Relaxed surfaces of Cu12As3Sb (R3c)

Miller indices refer to the conventional cell with roughly a = 13.7 Å, c = 8.4 Å. A slab's termination, or an adsorbate's site, needn't be the most stable one. Unless it was free, the lattice is the bulk crystal's, which may come from another functional.

A (10-11) slab (12 As, 48 Cu and 4 Sb atoms), relaxed in RPBE with the first 34 atoms held:
64
Lattice="8.5555 0 0 -2.8266 8.0751 0 0 0 27.7997" pbc="T T F"
Cu 5.874 0.377 10.124
Cu 1.149 3.672 10.652
Cu -1.584 4.628 10.73
Cu 2.382 6.037 11.109
Cu 0.629 7.984 11.059
Cu 4.218 4 11.537
Cu -1.753 7.188 11.57
As 5.979 2.311 11.669
As 1.701 1.599 12.084
As 0.206 5.607 12.135
Cu -0.428 3.082 12.583
Sb 4.549 6.412 12.598
Cu 5.427 0.043 12.765
Cu 3.849 2.014 13.206
Cu 2.065 3.951 13.152
Cu -0.059 0.651 13.488
Cu -0.133 7.714 13.636
Cu 6.343 2.079 14.242
Cu 4.537 4.343 14.164
Cu 0.224 5.277 14.571
Cu -2.193 6.288 14.621
Cu 3.833 7.349 15.049
Cu 0.259 2.766 15.082
As 4.484 0.377 15.181
As 6.676 4.093 15.647
As 2.398 4.179 15.596
Sb 0.272 0.383 16.11
Cu 4.501 2.659 16.095
Cu -0.301 7.182 16.277
Cu 4.498 5.3 16.663
Cu 2.08 6.344 16.717
Cu 2.085 2.204 17
Cu 0.221 4.468 17.148
Cu 4.051 7.762 17.676
Cu 1.637 0.545 7.379
Cu 5.92 1.355 7.834
Cu 3.475 2.108 7.963
Cu 0.941 2.962 8.127
As -1.212 4.2 8.077
Cu 0.812 5.542 8.066
Cu 3.124 6.862 8.128
As 8.036 0.086 8.316
As 0.942 7.912 8.512
Sb 3.058 4.417 8.871
Cu -1.321 6.552 9.012
Cu 5.38 3.35 9.256
Cu 7.661 2.218 9.702
Cu 1.414 1.053 9.793
Cu 4.918 6.179 9.928
Cu 4.248 0.62 17.747
Cu 6.331 3.417 17.871
Cu -0.296 1.839 18.405
Cu 1.653 0.221 18.554
Cu 3.949 2.907 18.708
Cu 2.265 4.698 18.794
Cu 6.445 5.836 18.825
As 0.313 6.418 18.812
As 6 1.436 19.477
Cu 2.543 7.123 19.523
Cu -0.229 4.088 19.561
Cu 5.183 7.821 19.865
As 4.332 5.498 19.981
Sb 1.699 2.345 20.094
Cu 5.858 3.709 20.283

A (10-11) slab (12 As, 48 Cu and 4 Sb atoms), relaxed in RPBE with the first 48 atoms held:
64
Lattice="8.5555 0 0 -2.8266 8.0751 0 0 0 27.7997" pbc="T T F"
Cu 5.858 3.709 6.267
Sb 1.699 2.345 6.456
As 4.332 5.498 6.569
Cu 5.183 7.821 6.685
Cu -0.229 4.088 6.989
Cu 2.543 7.123 7.026
As 6 1.436 7.073
Cu 6.445 5.836 7.724
As 0.313 6.418 7.738
Cu 3.949 2.907 7.842
Cu 2.265 4.698 7.756
Cu 1.653 0.221 7.996
Cu -0.296 1.839 8.145
Cu 6.331 3.417 8.678
Cu 4.248 0.62 8.803
Cu 4.051 7.762 8.874
Cu 0.221 4.468 9.402
Cu 2.085 2.204 9.55
Cu 2.08 6.344 9.832
Cu 4.498 5.3 9.886
Cu -0.301 7.182 10.272
Sb 0.272 0.383 10.44
Cu 4.501 2.659 10.455
As 6.676 4.093 10.903
As 2.398 4.179 10.954
As 4.484 0.377 11.369
Cu 0.259 2.766 11.468
Cu 3.833 7.349 11.501
Cu -2.193 6.288 11.928
Cu 0.224 5.277 11.979
Cu 6.343 2.079 12.308
Cu 4.537 4.343 12.386
Cu -0.133 7.714 12.914
Cu -0.059 0.651 13.062
Cu 3.849 2.014 13.344
Cu 2.065 3.951 13.398
Cu 5.427 0.043 13.784
Cu -0.428 3.082 13.966
Sb 4.549 6.412 13.952
As 0.206 5.607 14.415
As 1.701 1.599 14.466
As 5.979 2.311 14.881
Cu 4.218 4 15.013
Cu -1.753 7.188 14.98
Cu 2.382 6.037 15.44
Cu 0.629 7.984 15.491
Cu -1.584 4.628 15.82
Cu 1.149 3.672 15.898
Cu 6.068 0.26 16.208
Cu 4.912 6.137 16.605
Cu 1.416 1.059 16.759
Cu 7.644 2.226 16.857
Cu 5.37 3.396 17.301
Cu -1.363 6.541 17.556
Sb 3.033 4.395 17.68
As 0.89 7.918 18.01
As 7.997 0.068 18.194
Cu 3.065 6.852 18.311
Cu 0.918 2.958 18.435
Cu 0.785 5.542 18.44
Cu 5.828 1.288 18.549
As -1.226 4.191 18.499
Cu 3.428 2.101 18.593
Cu 1.587 0.537 19.172

A (10-11) slab with H added as an adsorbate (12 As, 48 Cu, 1 H and 4 Sb atoms), relaxed in RPBE with the first 48 atoms held:
65
Lattice="8.5555 0 0 -2.8266 8.0751 0 0 0 27.7997" pbc="T T F"
Cu 1.637 0.545 6.129
Cu 5.92 1.355 6.584
Cu 3.475 2.108 6.713
As -1.212 4.2 6.827
Cu 0.812 5.542 6.816
Cu 0.941 2.962 6.877
Cu 3.124 6.862 6.878
As 8.036 0.086 7.066
As 0.942 7.912 7.262
Sb 3.058 4.417 7.621
Cu -1.321 6.552 7.762
Cu 5.38 3.35 8.006
Cu 1.414 1.053 8.543
Cu 7.661 2.218 8.452
Cu 4.918 6.179 8.678
Cu 5.874 0.377 8.874
Cu 1.149 3.672 9.402
Cu -1.584 4.628 9.48
Cu 0.629 7.984 9.809
Cu 2.382 6.037 9.859
Cu 4.218 4 10.287
Cu -1.753 7.188 10.32
As 5.979 2.311 10.419
As 1.701 1.599 10.834
As 0.206 5.607 10.885
Cu -0.428 3.082 11.333
Sb 4.549 6.412 11.348
Cu 5.427 0.043 11.515
Cu 2.065 3.951 11.902
Cu 3.849 2.014 11.956
Cu -0.059 0.651 12.238
Cu -0.133 7.714 12.386
Cu 4.537 4.343 12.914
Cu 6.343 2.079 12.992
Cu 0.224 5.277 13.321
Cu -2.193 6.288 13.371
Cu 0.259 2.766 13.832
Cu 3.833 7.349 13.799
As 4.484 0.377 13.931
As 2.398 4.179 14.346
As 6.676 4.093 14.397
Cu 4.501 2.659 14.845
Sb 0.272 0.383 14.86
Cu -0.301 7.182 15.027
Cu 4.498 5.3 15.414
Cu 2.08 6.344 15.467
Cu 2.085 2.204 15.75
Cu 0.221 4.468 15.898
Cu 6.243 0.907 15.724
Cu 6.427 3.297 16.588
Cu 3.948 0.723 16.73
Cu -1.899 5.708 17.031
Cu 4.864 7.391 16.95
Cu -0.238 1.828 17.225
Cu 1.572 0.1 17.277
Cu 4.147 3.088 17.545
Cu 2.224 4.642 17.485
As 0.379 6.41 17.629
Cu 2.651 7.161 17.958
As 6.011 1.465 18.226
As 4.435 5.467 18.331
Cu -0.085 4.053 18.483
Sb 1.921 2.236 18.703
Cu 6.12 3.936 19.08
H -1.019 4.068 19.878

A (10-11) slab with H added as an adsorbate (12 As, 48 Cu, 1 H and 4 Sb atoms), relaxed in RPBE with the first 48 atoms held:
65
Lattice="8.5555 0 0 -2.8266 8.0751 0 0 0 27.7997" pbc="T T F"
Cu 5.858 3.709 6.267
Sb 1.699 2.345 6.456
As 4.332 5.498 6.569
Cu 5.183 7.821 6.685
Cu -0.229 4.088 6.989
Cu 2.543 7.123 7.026
As 6 1.436 7.073
Cu 6.445 5.836 7.724
As 0.313 6.418 7.738
Cu 3.949 2.907 7.842
Cu 2.265 4.698 7.756
Cu 1.653 0.221 7.996
Cu -0.296 1.839 8.145
Cu 6.331 3.417 8.678
Cu 4.248 0.62 8.803
Cu 4.051 7.762 8.874
Cu 0.221 4.468 9.402
Cu 2.085 2.204 9.55
Cu 2.08 6.344 9.832
Cu 4.498 5.3 9.886
Cu -0.301 7.182 10.272
Sb 0.272 0.383 10.44
Cu 4.501 2.659 10.455
As 6.676 4.093 10.903
As 2.398 4.179 10.954
As 4.484 0.377 11.369
Cu 0.259 2.766 11.468
Cu 3.833 7.349 11.501
Cu -2.193 6.288 11.928
Cu 0.224 5.277 11.979
Cu 6.343 2.079 12.308
Cu 4.537 4.343 12.386
Cu -0.133 7.714 12.914
Cu -0.059 0.651 13.062
Cu 3.849 2.014 13.344
Cu 2.065 3.951 13.398
Cu 5.427 0.043 13.784
Cu -0.428 3.082 13.966
Sb 4.549 6.412 13.952
As 0.206 5.607 14.415
As 1.701 1.599 14.466
As 5.979 2.311 14.881
Cu 4.218 4 15.013
Cu -1.753 7.188 14.98
Cu 2.382 6.037 15.44
Cu 0.629 7.984 15.491
Cu -1.584 4.628 15.82
Cu 1.149 3.672 15.898
Cu 6.152 0.273 16.163
Cu 4.907 6.102 16.589
Cu 1.407 1.055 16.757
Cu 7.673 2.239 16.956
Cu 5.407 3.341 17.31
Sb 3.098 4.328 17.612
Cu -1.463 6.625 17.666
Cu 0.747 5.479 17.79
As 0.775 7.956 18.004
Cu 2.938 6.809 18.145
As 7.919 0.028 18.164
Cu 5.696 1.211 18.514
As -1.243 4.255 18.516
Cu 0.913 3.014 18.597
Cu 3.365 2.134 18.883
Cu 1.429 0.64 19.258
H 1.814 2.172 19.866

A (10-11) slab with CH3 added as an adsorbate (12 As, 1 C, 48 Cu, 3 H and 4 Sb atoms), relaxed in RPBE with the first 48 atoms held:
68
Lattice="8.5555 0 0 -2.8266 8.0751 0 0 0 27.7997" pbc="T T F"
Cu 1.637 0.545 6.129
Cu 5.92 1.355 6.584
Cu 3.475 2.108 6.713
As -1.212 4.2 6.827
Cu 0.812 5.542 6.816
Cu 0.941 2.962 6.877
Cu 3.124 6.862 6.878
As 8.036 0.086 7.066
As 0.942 7.912 7.262
Sb 3.058 4.417 7.621
Cu -1.321 6.552 7.762
Cu 5.38 3.35 8.006
Cu 1.414 1.053 8.543
Cu 7.661 2.218 8.452
Cu 4.918 6.179 8.678
Cu 5.874 0.377 8.874
Cu 1.149 3.672 9.402
Cu -1.584 4.628 9.48
Cu 0.629 7.984 9.809
Cu 2.382 6.037 9.859
Cu 4.218 4 10.287
Cu -1.753 7.188 10.32
As 5.979 2.311 10.419
As 1.701 1.599 10.834
As 0.206 5.607 10.885
Cu -0.428 3.082 11.333
Sb 4.549 6.412 11.348
Cu 5.427 0.043 11.515
Cu 2.065 3.951 11.902
Cu 3.849 2.014 11.956
Cu -0.059 0.651 12.238
Cu -0.133 7.714 12.386
Cu 4.537 4.343 12.914
Cu 6.343 2.079 12.992
Cu 0.224 5.277 13.321
Cu -2.193 6.288 13.371
Cu 0.259 2.766 13.832
Cu 3.833 7.349 13.799
As 4.484 0.377 13.931
As 2.398 4.179 14.346
As 6.676 4.093 14.397
Cu 4.501 2.659 14.845
Sb 0.272 0.383 14.86
Cu -0.301 7.182 15.027
Cu 4.498 5.3 15.414
Cu 2.08 6.344 15.467
Cu 2.085 2.204 15.75
Cu 0.221 4.468 15.898
Cu 6.232 0.913 15.734
Cu 6.442 3.309 16.6
Cu 3.94 0.743 16.766
Cu 4.859 7.381 16.93
Cu -1.906 5.705 17.1
Cu -0.24 1.827 17.249
Cu 1.561 0.096 17.269
Cu 4.161 3.114 17.54
Cu 2.218 4.641 17.498
As 0.385 6.416 17.601
Cu 2.651 7.165 17.952
As 6.005 1.473 18.234
As 4.429 5.48 18.341
Cu -0.105 4.059 18.521
Sb 1.94 2.231 18.686
Cu 6.129 3.944 19.112
C -0.957 4.111 20.566
H -0.282 4.958 20.767
H -0.535 3.191 20.988
H 6.691 4.348 21.164

A (10-11) slab with CH3 added as an adsorbate (12 As, 1 C, 48 Cu, 3 H and 4 Sb atoms), relaxed in RPBE with the first 48 atoms held:
68
Lattice="8.5555 0 0 -2.8266 8.0751 0 0 0 27.7997" pbc="T T F"
Cu 5.858 3.709 6.267
Sb 1.699 2.345 6.456
As 4.332 5.498 6.569
Cu 5.183 7.821 6.685
Cu -0.229 4.088 6.989
Cu 2.543 7.123 7.026
As 6 1.436 7.073
Cu 6.445 5.836 7.724
As 0.313 6.418 7.738
Cu 3.949 2.907 7.842
Cu 2.265 4.698 7.756
Cu 1.653 0.221 7.996
Cu -0.296 1.839 8.145
Cu 6.331 3.417 8.678
Cu 4.248 0.62 8.803
Cu 4.051 7.762 8.874
Cu 0.221 4.468 9.402
Cu 2.085 2.204 9.55
Cu 2.08 6.344 9.832
Cu 4.498 5.3 9.886
Cu -0.301 7.182 10.272
Sb 0.272 0.383 10.44
Cu 4.501 2.659 10.455
As 6.676 4.093 10.903
As 2.398 4.179 10.954
As 4.484 0.377 11.369
Cu 0.259 2.766 11.468
Cu 3.833 7.349 11.501
Cu -2.193 6.288 11.928
Cu 0.224 5.277 11.979
Cu 6.343 2.079 12.308
Cu 4.537 4.343 12.386
Cu -0.133 7.714 12.914
Cu -0.059 0.651 13.062
Cu 3.849 2.014 13.344
Cu 2.065 3.951 13.398
Cu 5.427 0.043 13.784
Cu -0.428 3.082 13.966
Sb 4.549 6.412 13.952
As 0.206 5.607 14.415
As 1.701 1.599 14.466
As 5.979 2.311 14.881
Cu 4.218 4 15.013
Cu -1.753 7.188 14.98
Cu 2.382 6.037 15.44
Cu 0.629 7.984 15.491
Cu -1.584 4.628 15.82
Cu 1.149 3.672 15.898
Cu 7.396 0.307 15.689
Cu 1.007 1.105 16.739
Cu 3.176 2.231 16.73
Cu 4.924 6.032 16.704
Cu 5.32 1.033 16.82
Cu 7.483 2.443 17.136
Cu 5.245 3.556 17.331
Cu 0.662 5.638 17.458
Cu -1.474 6.908 17.719
Cu 2.905 6.972 17.892
Sb 2.981 4.433 18.13
As 7.823 0.152 18.226
As 0.744 8.072 18.159
As -1.436 4.568 18.445
Cu 0.672 3.268 18.709
Cu 1.844 1.223 19.19
C 1.12 2.334 20.726
H 0.455 3.214 20.844
H 0.586 1.516 21.236
H 2.043 2.578 21.273

A (10-11) slab with CH3 added as an adsorbate (12 As, 1 C, 48 Cu, 3 H and 4 Sb atoms), relaxed in RPBE with the first 48 atoms held:
68
Lattice="8.5555 0 0 -2.8266 8.0751 0 0 0 27.7997" pbc="T T F"
Cu 5.858 3.709 6.267
Sb 1.699 2.345 6.456
As 4.332 5.498 6.569
Cu 5.183 7.821 6.685
Cu -0.229 4.088 6.989
Cu 2.543 7.123 7.026
As 6 1.436 7.073
Cu 6.445 5.836 7.724
As 0.313 6.418 7.738
Cu 3.949 2.907 7.842
Cu 2.265 4.698 7.756
Cu 1.653 0.221 7.996
Cu -0.296 1.839 8.145
Cu 6.331 3.417 8.678
Cu 4.248 0.62 8.803
Cu 4.051 7.762 8.874
Cu 0.221 4.468 9.402
Cu 2.085 2.204 9.55
Cu 2.08 6.344 9.832
Cu 4.498 5.3 9.886
Cu -0.301 7.182 10.272
Sb 0.272 0.383 10.44
Cu 4.501 2.659 10.455
As 6.676 4.093 10.903
As 2.398 4.179 10.954
As 4.484 0.377 11.369
Cu 0.259 2.766 11.468
Cu 3.833 7.349 11.501
Cu -2.193 6.288 11.928
Cu 0.224 5.277 11.979
Cu 6.343 2.079 12.308
Cu 4.537 4.343 12.386
Cu -0.133 7.714 12.914
Cu -0.059 0.651 13.062
Cu 3.849 2.014 13.344
Cu 2.065 3.951 13.398
Cu 5.427 0.043 13.784
Cu -0.428 3.082 13.966
Sb 4.549 6.412 13.952
As 0.206 5.607 14.415
As 1.701 1.599 14.466
As 5.979 2.311 14.881
Cu 4.218 4 15.013
Cu -1.753 7.188 14.98
Cu 2.382 6.037 15.44
Cu 0.629 7.984 15.491
Cu -1.584 4.628 15.82
Cu 1.149 3.672 15.898
Cu 7.088 0.271 15.799
Cu 0.813 1.133 16.577
Cu 4.921 6.057 16.662
Cu 5.039 1.245 16.91
Cu 7.317 2.425 17.263
Cu 2.911 2.375 17.411
Cu 5.115 3.694 17.443
Cu 0.689 5.788 17.438
Cu -1.514 6.905 17.728
Cu 2.849 7.081 17.705
As 7.762 0.16 18.293
Cu 0.736 3.424 18.343
As 3.521 0.094 18.509
As -1.421 4.585 18.488
Sb 3.005 4.676 18.601
Cu 1.334 1.096 18.962
C 4.204 0.184 20.44
H 5.086 0.833 20.456
H 1.639 7.241 20.75
H 3.413 0.59 21.082

A (10-11) slab (12 As, 48 Cu and 4 Sb atoms), relaxed in RPBE with the first 48 atoms held:
64
Lattice="8.5555 0 0 -2.8266 8.0751 0 0 0 27.7997" pbc="T T F"
Cu 5.858 3.709 6.267
Sb 1.699 2.345 6.456
As 4.332 5.498 6.569
Cu 5.183 7.821 6.685
Cu -0.229 4.088 6.989
Cu 2.543 7.123 7.026
As 6 1.436 7.073
Cu 6.445 5.836 7.724
As 0.313 6.418 7.738
Cu 3.949 2.907 7.842
Cu 2.265 4.698 7.756
Cu 1.653 0.221 7.996
Cu -0.296 1.839 8.145
Cu 6.331 3.417 8.678
Cu 4.248 0.62 8.803
Cu 4.051 7.762 8.874
Cu 0.221 4.468 9.402
Cu 2.085 2.204 9.55
Cu 2.08 6.344 9.832
Cu 4.498 5.3 9.886
Cu -0.301 7.182 10.272
Sb 0.272 0.383 10.44
Cu 4.501 2.659 10.455
As 6.676 4.093 10.903
As 2.398 4.179 10.954
As 4.484 0.377 11.369
Cu 0.259 2.766 11.468
Cu 3.833 7.349 11.501
Cu -2.193 6.288 11.928
Cu 0.224 5.277 11.979
Cu 6.343 2.079 12.308
Cu 4.537 4.343 12.386
Cu -0.133 7.714 12.914
Cu -0.059 0.651 13.062
Cu 3.849 2.014 13.344
Cu 2.065 3.951 13.398
Cu 5.427 0.043 13.784
Cu -0.428 3.082 13.966
Sb 4.549 6.412 13.952
As 0.206 5.607 14.415
As 1.701 1.599 14.466
As 5.979 2.311 14.881
Cu 4.218 4 15.013
Cu -1.753 7.188 14.98
Cu 2.382 6.037 15.44
Cu 0.629 7.984 15.491
Cu -1.584 4.628 15.82
Cu 1.149 3.672 15.898
Cu 7.229 0.227 15.793
Cu 0.929 1.093 16.637
Cu 4.922 5.989 16.713
Cu 5.155 1.129 16.834
Cu 3.021 2.331 17.194
Cu 7.39 2.365 17.208
Cu 5.203 3.614 17.412
Cu 0.803 5.681 17.489
Cu -1.405 6.813 17.607
Cu 2.956 7.03 17.898
As 7.906 0.099 18.303
Cu 0.828 3.285 18.329
As 0.767 8.061 18.279
As -1.333 4.506 18.458
Sb 3.086 4.548 18.608
Cu 1.553 0.974 19.009

A (10-11) slab (12 As, 48 Cu and 4 Sb atoms), relaxed in RPBE with the first 48 atoms held:
64
Lattice="8.5555 0 0 -2.8266 8.0751 0 0 0 27.7997" pbc="T T F"
Cu 1.637 0.545 6.129
Cu 5.92 1.355 6.584
Cu 3.475 2.108 6.713
As -1.212 4.2 6.827
Cu 0.812 5.542 6.816
Cu 0.941 2.962 6.877
Cu 3.124 6.862 6.878
As 8.036 0.086 7.066
As 0.942 7.912 7.262
Sb 3.058 4.417 7.621
Cu -1.321 6.552 7.762
Cu 5.38 3.35 8.006
Cu 1.414 1.053 8.543
Cu 7.661 2.218 8.452
Cu 4.918 6.179 8.678
Cu 5.874 0.377 8.874
Cu 1.149 3.672 9.402
Cu -1.584 4.628 9.48
Cu 0.629 7.984 9.809
Cu 2.382 6.037 9.859
Cu 4.218 4 10.287
Cu -1.753 7.188 10.32
As 5.979 2.311 10.419
As 1.701 1.599 10.834
As 0.206 5.607 10.885
Cu -0.428 3.082 11.333
Sb 4.549 6.412 11.348
Cu 5.427 0.043 11.515
Cu 2.065 3.951 11.902
Cu 3.849 2.014 11.956
Cu -0.059 0.651 12.238
Cu -0.133 7.714 12.386
Cu 4.537 4.343 12.914
Cu 6.343 2.079 12.992
Cu 0.224 5.277 13.321
Cu -2.193 6.288 13.371
Cu 0.259 2.766 13.832
Cu 3.833 7.349 13.799
As 4.484 0.377 13.931
As 2.398 4.179 14.346
As 6.676 4.093 14.397
Cu 4.501 2.659 14.845
Sb 0.272 0.383 14.86
Cu -0.301 7.182 15.027
Cu 4.498 5.3 15.414
Cu 2.08 6.344 15.467
Cu 2.085 2.204 15.75
Cu 0.221 4.468 15.898
Cu 6.244 0.878 15.79
Cu 6.46 3.28 16.595
Cu 3.905 0.669 16.689
Cu 4.856 7.283 16.91
Cu 1.516 0.114 17.263
Cu 4.034 3.068 17.414
Cu -1.917 5.66 17.412
Cu 2.209 4.665 17.512
Cu -0.458 1.629 17.615
As 0.363 6.415 17.648
Cu 2.645 7.14 18.009
As 5.771 1.426 18.316
Cu -0.131 4.004 18.321
As 4.399 5.442 18.443
Sb 1.834 2.243 18.738
Cu 6.008 3.734 18.989
